Relaxed crystal structures

AgGa5Se8 (Amm2), relaxed in r2SCAN+rVV10:
{"group": "Amm2", "cell": {"a": 7.753, "b": 7.721, "c": 11.347}, "sites": [["Ag", "2a", 0, 0, 0], ["Ga", "2b", 0.5, 0, 0.5045], ["Ga", "8f", 0.2474, 0.2631, 0.2563], ["Se", "4c", 0.2853, 0, 0.887], ["Se", "4d", 0, 0.2729, 0.1329], ["Se", "4c", 0.24, 0, 0.3833], ["Se", "4e", 0.5, 0.266, 0.621]]}
